Relaxed surfaces of CaCuSb (P4/nmm)

Miller indices refer to the conventional cell with roughly a = 4.4 Å, c = 6.9 Å. A slab's termination, or an adsorbate's site, needn't be the most stable one. Unless it was free, the lattice is the bulk crystal's, which may come from another functional.

A (111) slab (10 Ca, 10 Cu and 10 Sb atoms), relaxed in r2SCAN+rVV10:
30
Lattice="6.2693 0 0 3.1346 7.5635 0 0 0 27.9959" pbc="T T F"
Sb 3.135 6.906 7.546
Ca 6.269 7.297 7.691
Cu 4.386 4.914 8.684
Cu 8.152 4.914 8.684
Ca 6.269 2.325 8.824
Sb 3.135 2.66 8.845
Sb 6.269 5.6 10.337
Ca 3.135 6.446 10.762
Cu 1.814 3.689 11.034
Cu 4.456 3.689 11.034
Ca 3.135 1.052 11.643
Sb 6.269 1.778 11.948
Sb 3.135 4.504 13.254
Ca 6.269 4.814 13.397
Cu 1.72 2.367 13.998
Cu 4.55 2.367 13.998
Ca 3.135 7.484 14.599
Sb 3.135 0.23 14.742
Sb 6.269 2.956 16.047
Ca 3.135 3.681 16.353
Cu 1.814 1.045 16.961
Cu 4.456 1.045 16.961
Ca 6.269 5.851 17.234
Sb 3.135 6.697 17.659
Sb 3.135 2.074 19.15
Ca 6.269 2.409 19.172
Cu 5.018 7.384 19.311
Cu 7.521 7.384 19.311
Ca 3.135 5.001 20.305
Sb 6.269 5.392 20.45

A (001) slab (4 Ca, 4 Cu and 4 Sb atoms), relaxed in r2SCAN+rVV10:
12
Lattice="4.4331 0 0 0 4.4331 0 0 0 26.1041" pbc="T T F"
Ca 1.108 1.108 7.604
Sb 3.325 3.325 8.024
Cu 3.325 1.108 9.616
Cu 1.108 3.325 9.616
Sb 1.108 1.108 11.166
Ca 3.325 3.325 11.707
Ca 1.108 1.108 14.397
Sb 3.325 3.325 14.938
Cu 3.325 1.108 16.488
Cu 1.108 3.325 16.488
Sb 1.108 1.108 18.08
Ca 3.325 3.325 18.5

A (100) slab (8 Ca, 8 Cu and 8 Sb atoms), relaxed in r2SCAN+rVV10:
24
Lattice="4.4331 0 0 0 6.8833 0 0 0 30.5357" pbc="T T F"
Sb 3.325 5.472 7.378
Ca 3.325 1.995 7.523
Cu 1.108 6.733 7.822
Sb 1.108 1.613 9.716
Ca 1.108 4.724 9.74
Cu 3.325 6.812 9.741
Ca 3.325 2.103 11.938
Cu 1.108 6.879 11.903
Sb 3.325 5.35 11.972
Sb 1.108 1.554 14.123
Ca 1.108 4.783 14.169
Cu 3.325 6.88 14.214
Cu 1.108 0.003 16.321
Ca 3.325 2.101 16.367
Sb 3.325 5.329 16.412
Cu 3.325 0.005 18.633
Sb 1.108 1.533 18.563
Ca 1.108 4.78 18.598
Cu 1.108 0.071 20.794
Ca 3.325 2.16 20.796
Sb 3.325 5.27 20.82
Cu 3.325 0.15 22.714
Ca 1.108 4.888 23.013
Sb 1.108 1.411 23.157

A (113) slab (12 Ca, 12 Cu and 12 Sb atoms), relaxed in r2SCAN+rVV10:
36
Lattice="6.2693 0 0 3.1346 11.6539 0 0 0 25.8156" pbc="T T F"
Sb 6.269 10.802 7.564
Ca 3.135 10.626 7.678
Sb 3.135 3.534 8.515
Cu 1.898 1.211 8.574
Cu 4.371 1.211 8.574
Ca 6.269 3.791 8.951
Ca 6.269 8.201 9.423
Sb 3.135 8.575 9.958
Cu 4.954 10.727 10.041
Cu 7.585 10.727 10.041
Sb 6.269 1.078 10.388
Ca 3.135 5.564 10.956
Ca 3.135 1.574 11.117
Sb 6.269 5.876 11.482
Cu 4.702 7.956 12.142
Cu 7.837 7.956 12.142
Sb 6.269 10.197 12.307
Ca 3.135 10.562 12.677
Ca 6.269 3.171 13.139
Sb 3.135 3.536 13.508
Cu 1.567 5.777 13.674
Cu 4.702 5.777 13.674
Sb 3.135 7.857 14.334
Ca 3.135 0.505 14.699
Ca 6.269 8.169 14.86
Sb 6.269 1.001 15.428
Cu 1.819 3.006 15.774
Cu 4.45 3.006 15.774
Sb 6.269 5.158 15.858
Ca 3.135 5.532 16.392
Ca 3.135 9.942 16.865
Cu 1.898 0.868 17.242
Cu 4.371 0.868 17.242
Sb 6.269 10.199 17.301
Ca 6.269 3.107 18.137
Sb 3.135 2.931 18.251

A (301) slab (16 Ca, 16 Cu and 16 Sb atoms), relaxed in r2SCAN+rVV10 with the first 18 atoms held:
48
Lattice="4.4331 0 0 0 21.1204 0 0 0 26.508" pbc="T T F"
Ca 1.108 0.891 11.167
Cu 1.108 12.762 11.448
Sb 1.108 4.048 11.844
Sb 3.325 14.281 11.774
Cu 3.325 5.567 12.17
Ca 3.325 17.439 12.452
Ca 1.108 7.621 12.611
Cu 1.108 19.492 12.893
Sb 3.325 21.011 13.219
Sb 1.108 10.778 13.289
Cu 3.325 12.297 13.615
Ca 3.325 3.048 13.897
Ca 1.108 14.35 14.056
Cu 1.108 5.102 14.338
Sb 3.325 6.621 14.664
Sb 1.108 17.508 14.734
Cu 3.325 19.027 15.06
Ca 3.325 9.778 15.341
Sb 1.108 5.416 7.392
Cu 3.325 6.419 8.225
Ca 3.325 18.654 8.159
Ca 1.108 8.534 8.319
Sb 3.325 0.608 8.717
Sb 1.108 11.849 8.835
Cu 1.108 20.412 8.946
Ca 3.325 3.816 9.318
Cu 3.325 13 9.502
Ca 1.108 15.037 9.586
Cu 1.108 5.965 9.991
Sb 3.325 7.668 10.44
Sb 1.108 18.216 10.353
Cu 3.325 19.962 10.78
Ca 3.325 10.69 11.014
Ca 1.108 21.099 15.494
Cu 1.108 11.827 15.728
Sb 1.108 3.001 16.068
Sb 3.325 13.573 16.155
Cu 3.325 4.703 16.517
Ca 3.325 16.752 16.922
Cu 1.108 18.789 17.006
Ca 1.108 6.853 17.19
Cu 3.325 11.377 17.562
Sb 3.325 19.94 17.673
Sb 1.108 10.061 17.791
Ca 3.325 2.134 18.189
Cu 1.108 4.249 18.283
Ca 1.108 13.135 18.349
Sb 3.325 5.252 19.116

A (112) slab (10 Ca, 10 Cu and 10 Sb atoms), relaxed in r2SCAN+rVV10:
30
Lattice="6.2693 0 0 0 9.3104 0 0 0 24.8011" pbc="T T F"
Sb 3.135 0.556 7.51
Ca 0 0.486 7.587
Sb 3.135 5.038 7.652
Cu 1.9 2.766 8.116
Cu 4.369 2.766 8.116
Ca 0 5.385 8.053
Ca 3.135 7.467 9.684
Cu 1.83 0.858 9.946
Cu 4.44 0.858 9.946
Sb 0 2.921 9.924
Sb 0 8.033 10.142
Ca 3.135 3.564 10.535
Ca 0 5.514 12.18
Sb 3.135 0.892 12.272
Cu 1.525 8.067 12.401
Cu 4.744 8.067 12.401
Sb 3.135 5.932 12.529
Ca 0 1.31 12.621
Ca 3.135 3.26 14.266
Sb 0 8.101 14.66
Sb 0 3.903 14.877
Cu 1.83 5.966 14.855
Cu 4.44 5.966 14.855
Ca 3.135 8.668 15.117
Ca 0 1.439 16.748
Cu 1.9 4.058 16.685
Cu 4.369 4.058 16.685
Sb 3.135 1.786 17.149
Ca 0 6.338 17.214
Sb 3.135 6.267 17.291

A (311) slab (16 Ca, 16 Cu and 16 Sb atoms), relaxed in r2SCAN+rVV10:
48
Lattice="8.1873 0 0 -0.9864 12.0277 0 0 0 25.3891" pbc="T T F"
Sb 6.71 9.507 7.453
Ca 3.645 3.512 7.788
Sb 6.473 1.953 8.152
Ca 1.229 8.115 8.157
Cu 4.324 8.901 8.231
Cu 5.059 11.308 8.305
Cu 0.518 3.079 8.496
Sb 3.99 6.387 8.699
Ca -0.179 11.99 8.894
Cu 1.683 5.176 9.422
Sb 2.772 10.607 9.409
Ca 6.788 4.925 9.487
Sb 2.141 2.678 10.365
Ca 6.104 8.725 10.42
Cu 3.121 8.195 10.592
Cu 7.692 2.118 10.683
Ca 4.888 1.156 10.831
Sb 0.592 7 11.049
Ca 3.537 5.261 11.745
Sb 6.609 11.569 11.72
Cu 0.59 4.381 11.772
Cu 4.117 10.401 11.811
Ca 1.199 9.986 12.141
Sb 6.292 3.623 12.39
Sb 4.296 8.011 12.999
Ca 1.201 1.649 13.248
Cu 6.471 1.233 13.578
Ca 7.051 6.373 13.644
Cu 1.81 7.254 13.617
Sb 3.979 0.065 13.669
Sb 1.808 4.634 14.34
Ca 5.7 10.478 14.558
Cu 2.895 9.517 14.706
Cu 7.466 3.439 14.797
Ca 4.483 2.909 14.969
Sb 0.259 8.956 15.025
Ca 3.799 6.709 15.902
Sb 7.815 1.027 15.98
Cu 0.717 6.458 15.967
Ca 1.593 11.672 16.495
Sb 6.598 5.247 16.69
Cu 1.883 8.555 16.893
Cu 5.529 0.326 17.084
Cu 6.264 2.733 17.158
Ca 1.171 3.519 17.233
Sb 4.114 9.681 17.237
Ca 6.943 8.122 17.601
Sb 3.878 2.127 17.936

A (103) slab (12 Ca, 12 Cu and 12 Sb atoms), relaxed in r2SCAN+rVV10:
36
Lattice="4.4331 0 0 0 14.9749 0 0 0 29.958" pbc="T T F"
Ca 3.325 14.19 7.873
Sb 1.108 12.228 8.786
Ca 3.325 10.159 9.615
Cu 1.108 14.677 9.699
Cu 3.325 13.036 10.499
Sb 3.325 0.773 10.554
Sb 1.108 8.531 11.088
Cu 1.108 11.254 11.355
Ca 3.325 6.323 11.661
Ca 1.108 14.122 12.394
Cu 3.325 9.152 12.52
Sb 3.325 11.855 12.82
Sb 1.108 4.645 13.042
Ca 3.325 2.417 13.386
Cu 1.108 7.257 13.528
Ca 1.108 10.176 14.314
Cu 3.325 5.241 14.539
Sb 3.325 7.938 14.897
Sb 1.108 0.781 15.061
Cu 1.108 3.478 15.418
Ca 3.325 13.518 15.644
Cu 3.325 1.462 16.43
Ca 1.108 6.302 16.572
Sb 3.325 4.074 16.916
Sb 1.108 11.839 17.138
Cu 1.108 14.542 17.438
Ca 3.325 9.572 17.564
Ca 1.108 2.396 18.297
Cu 3.325 12.439 18.603
Sb 3.325 0.188 18.87
Sb 1.108 7.946 19.404
Cu 1.108 10.658 19.459
Cu 3.325 9.017 20.259
Ca 1.108 13.534 20.343
Sb 3.325 11.465 21.172
Ca 1.108 9.504 22.085

A (101) slab (8 Ca, 8 Cu and 8 Sb atoms), relaxed in r2SCAN+rVV10:
24
Lattice="4.4331 0 0 0 8.1873 0 0 0 29.517" pbc="T T F"
Ca 1.108 1.459 7.662
Cu 1.108 6.538 8.428
Sb 3.325 7.927 8.752
Cu 3.325 5.319 8.891
Sb 1.108 4.06 9.237
Ca 3.325 2.467 10.828
Ca 1.108 6.877 11.205
Cu 1.108 4.01 12.042
Sb 3.325 5.267 12.826
Sb 1.108 1.474 12.924
Cu 3.325 2.728 13.905
Ca 3.325 7.967 14.5
Ca 1.108 4.594 15.017
Cu 1.108 1.645 15.612
Sb 3.325 2.899 16.593
Sb 1.108 7.294 16.691
Cu 3.325 0.363 17.475
Ca 3.325 5.684 18.312
Ca 1.108 1.906 18.689
Sb 3.325 0.314 20.28
Cu 1.108 7.241 20.626
Sb 1.108 4.633 20.765
Cu 3.325 6.022 21.088
Ca 3.325 2.914 21.855

A (301) slab (16 Ca, 16 Cu and 16 Sb atoms), relaxed in r2SCAN+rVV10 with the first 18 atoms held:
48
Lattice="4.4331 0 0 0 21.1204 0 0 0 26.2966" pbc="T T F"
Sb 1.108 10.778 11.237
Sb 3.325 21.011 11.167
Cu 3.325 12.297 11.563
Ca 3.325 3.048 11.844
Ca 1.108 14.35 12.004
Cu 1.108 5.102 12.285
Sb 3.325 6.621 12.611
Sb 1.108 17.508 12.681
Cu 3.325 19.027 13.008
Ca 3.325 9.778 13.289
Ca 1.108 21.08 13.448
Cu 1.108 11.832 13.73
Sb 1.108 3.117 14.126
Sb 3.325 13.351 14.056
Cu 3.325 4.636 14.452
Ca 3.325 16.508 14.734
Ca 1.108 6.69 14.893
Cu 1.108 18.562 15.175
Ca 3.325 4.433 7.531
Ca 1.108 15.416 7.879
Sb 3.325 7.514 8.175
Sb 1.108 18.536 8.222
Cu 1.108 6.17 8.378
Ca 3.325 10.732 8.924
Ca 1.108 0.644 9.032
Cu 3.325 19.651 8.971
Cu 1.108 12.724 9.46
Sb 3.325 14.13 9.523
Sb 1.108 3.898 9.664
Cu 3.325 5.629 10.175
Ca 3.325 17.295 10.433
Ca 1.108 7.717 10.659
Cu 1.108 19.39 10.818
Sb 1.108 9.743 15.432
Sb 3.325 20.226 15.459
Cu 3.325 11.439 15.925
Ca 3.325 2.247 16.215
Ca 1.108 13.65 16.631
Sb 3.325 5.698 16.983
Cu 3.325 18.148 16.958
Sb 1.108 16.846 17.229
Cu 1.108 4.449 17.632
Ca 3.325 8.91 17.594
Cu 1.108 11.033 17.631
Ca 1.108 20.175 17.76
Sb 3.325 12.02 18.513
Cu 3.325 3.567 18.564
Sb 1.108 2.11 18.706

A (311) slab (16 Ca, 16 Cu and 16 Sb atoms), relaxed in r2SCAN+rVV10:
48
Lattice="8.1873 0 0 -0.9864 12.0277 0 0 0 26.5446" pbc="T T F"
Ca 0.278 10.39 7.687
Sb 2.984 8.693 7.991
Cu 5.175 9.728 8.302
Sb 1.8 1.141 8.595
Ca 5.963 6.947 8.954
Sb 0.606 5.429 9.364
Cu 7.618 0.389 9.493
Cu 2.934 6.572 9.519
Ca 3.464 11.74 9.472
Cu 0.101 2.857 9.589
Ca 3.16 3.528 10.075
Sb 6.705 9.863 10.204
Cu 4.119 8.766 10.582
Sb 6.112 2.065 10.804
Ca 1.163 8.275 10.868
Sb 4.446 6.251 11.574
Ca 1.243 0.217 11.659
Cu 1.876 5.546 11.815
Cu 5.446 11.644 11.843
Ca 7.21 4.73 12.039
Sb 2.956 10.503 12.314
Sb 1.828 2.992 12.89
Ca 6.009 8.615 13.068
Cu 7.506 2.006 13.274
Cu 3.082 7.994 13.271
Ca 4.579 1.385 13.476
Sb 0.572 7.008 13.655
Sb 6.645 11.525 14.231
Ca 3.378 5.271 14.506
Cu 0.524 4.454 14.73
Cu 4.155 10.384 14.702
Ca 1.157 9.784 14.886
Sb 6.141 3.749 14.97
Ca 1.237 1.725 15.677
Sb 4.475 7.935 15.74
Cu 6.469 1.234 15.962
Sb 3.883 0.137 16.341
Ca 7.428 6.472 16.47
Cu 7.653 3.428 17.026
Cu 2.299 7.143 16.956
Cu 2.969 9.611 17.052
Ca 6.138 10.288 17.072
Sb 1.795 4.571 17.181
Ca 4.624 3.053 17.591
Sb 0.6 8.859 17.95
Cu 5.413 0.273 18.242
Sb 7.603 1.307 18.554
Ca 1.136 11.638 18.858
